Relaxed crystal structures

NbWMn6 (P4/mmm), relaxed in r2SCAN:
{"group": "P4/mmm", "cell": {"a": 6.106, "c": 3.167}, "sites": [["Nb", "1a", 0, 0, 0], ["W", "1c", 0.5, 0.5, 0], ["Mn", "2f", 0, 0.5, 0], ["Mn", "4k", 0.2545, 0.2545, 0.5]]}

NbWMn6 (P4/mmm), relaxed in r2SCAN:
{"group": "P4/mmm", "cell": {"a": 4.341, "c": 6.286}, "sites": [["Nb", "1a", 0, 0, 0], ["W", "1d", 0.5, 0.5, 0.5], ["Mn", "1b", 0, 0, 0.5], ["Mn", "1c", 0.5, 0.5, 0], ["Mn", "4i", 0, 0.5, 0.2625]]}

NbWMn6 (P4/nmm), relaxed in r2SCAN:
{"group": "P4/nmm", "origin": 2, "cell": {"a": 3.151, "c": 24.936}, "sites": [["W", "2c", 0.25, 0.25, 0.0312], ["Nb", "2c", 0.25, 0.25, 0.902], ["Mn", "2c", 0.25, 0.25, 0.1616], ["Mn", "2c", 0.25, 0.25, 0.7768], ["Mn", "2c", 0.25, 0.25, 0.2855], ["Mn", "2c", 0.25, 0.25, 0.6536], ["Mn", "2c", 0.25, 0.25, 0.4084], ["Mn", "2c", 0.25, 0.25, 0.53]]}

NbWMn6 (Cm), relaxed in r2SCAN:
{"group": "Cm", "cell": {"a": 8.401, "b": 4.88, "c": 15.802, "beta": 90.62}, "sites": [["Nb", "2a", 0, 0, 0], ["Nb", "2a", 0.0061, 0, 0.5021], ["Nb", "2a", 0.3437, 0, 0.2486], ["W", "2a", 0.0051, 0, 0.6845], ["W", "2a", 0.0072, 0, 0.1849], ["W", "2a", 0.3425, 0, 0.7445], ["Mn", "2a", 0.3404, 0, 0.9302], ["Mn", "2a", 0.3435, 0, 0.4361], ["Mn", "2a", 0.4878, 0, 0.0899], ["Mn", "2a", 0.495, 0, 0.5939], ["Mn", "2a", 0.6714, 0, 0.7154], ["Mn", "2a", 0.6716, 0, 0.2183], ["Mn", "2a", 0.6734, 0, 0.4647], ["Mn", "2a", 0.6733, 0, 0.9651], ["Mn", "2a", 0.8461, 0, 0.3403], ["Mn", "2a", 0.8561, 0, 0.8362], ["Mn", "4b", 0.0883, 0.2424, 0.3424], ["Mn", "4b", 0.0985, 0.2469, 0.8386], ["Mn", "4b", 0.2479, 0.2455, 0.0936], ["Mn", "4b", 0.2531, 0.2468, 0.5936]]}

NbWMn6 (Cmme), relaxed in r2SCAN:
{"group": "Cmme", "cell": {"a": 3.175, "b": 4.414, "c": 35.501}, "sites": [["W", "4g", 0, 0.25, 0.0315], ["Nb", "4g", 0, 0.25, 0.9027], ["Mn", "4g", 0, 0.25, 0.1628], ["Mn", "4g", 0, 0.25, 0.7763], ["Mn", "4g", 0, 0.25, 0.2857], ["Mn", "4g", 0, 0.25, 0.6535], ["Mn", "4g", 0, 0.25, 0.408], ["Mn", "4g", 0, 0.25, 0.5305]]}

NbWMn6 (P3m1), relaxed in r2SCAN:
{"group": "P3m1", "cell": {"a": 4.954, "c": 15.827}, "sites": [["Nb", "1a", 0, 0, 0], ["Nb", "1a", 0, 0, 0.1795], ["Nb", "1a", 0, 0, 0.5126], ["W", "1a", 0, 0, 0.6863], ["W", "1b", "1/3", "2/3", 0.7546], ["W", "1b", "1/3", "2/3", 0.9288], ["Mn", "1b", "1/3", "2/3", 0.2516], ["Mn", "1b", "1/3", "2/3", 0.4375], ["Mn", "1c", "2/3", "1/3", 0.219], ["Mn", "1c", "2/3", "1/3", 0.4704], ["Mn", "1c", "2/3", "1/3", 0.7194], ["Mn", "1c", "2/3", "1/3", 0.967], ["Mn", "3d", 0.4941, 0.5059, 0.597], ["Mn", "3d", 0.4941, 0.5059, 0.092], ["Mn", "3d", 0.8393, 0.1607, 0.8421], ["Mn", "3d", 0.8397, 0.1603, 0.3447]]}
